Relaxed point defects in CuGeAsTe (Pmn21)

Each is one defect in a periodic cell, named by the atoms that it adds and removes. Nearby atoms may have rearranged, and its site needn't be the most stable one. Unless it was free, the lattice is the bulk crystal's, which may come from another functional.

One Cu vacancy (As12Cu11Ge12Te12), relaxed in r2SCAN+rVV10:
47
Lattice="0 8.1809 -5.7282 0 16.3618 0 12.2898 0 0" pbc="T T T"
Cu 4.043 15.253 -5.704
Cu 8.247 15.253 -5.704
Te 1.888 15.323 -4.391
Te 10.402 15.323 -4.391
Te 2.043 7.184 -4.265
Te 6.145 7.18 -4.278
Te 10.247 7.184 -4.265
As 2.022 11.162 -4.259
As 6.145 11.159 -4.295
As 10.268 11.162 -4.259
Te 6.145 15.358 -4.304
As 2.033 19.355 -4.281
As 6.145 19.354 -4.285
As 10.257 19.355 -4.281
Ge 6.145 4.993 -2.851
Cu 6.145 9.303 -2.866
Ge 2.044 13.221 -2.899
Ge 6.145 13.177 -2.875
Ge 10.246 13.221 -2.899
Cu 2.037 17.417 -2.949
Cu 10.252 17.417 -2.949
Cu 6.145 17.477 -2.886
Ge 2.002 4.992 -2.841
Ge 10.288 4.992 -2.841
Cu 1.978 9.301 -2.831
Cu 10.312 9.301 -2.831
As 4.077 5.203 -1.407
As 8.213 5.203 -1.407
Te 4.082 9.185 -1.419
Te 8.208 9.185 -1.419
As 0 13.407 -1.425
As 4.09 13.384 -1.425
As 8.2 13.384 -1.425
Te 0 17.396 -1.436
Te 4.076 17.35 -1.449
Te 8.214 17.35 -1.449
As 0 5.329 -1.342
Te 0 9.118 -1.269
Ge 0 3.238 -0.024
Ge 4.071 3.173 -0.006
Ge 8.218 3.173 -0.006
Ge 0 11.378 -0.04
Ge 4.085 11.375 -0.005
Ge 8.205 11.375 -0.005
Cu 4.088 15.248 -0.01
Cu 8.202 15.248 -0.01
Cu 0 15.28 -0.02
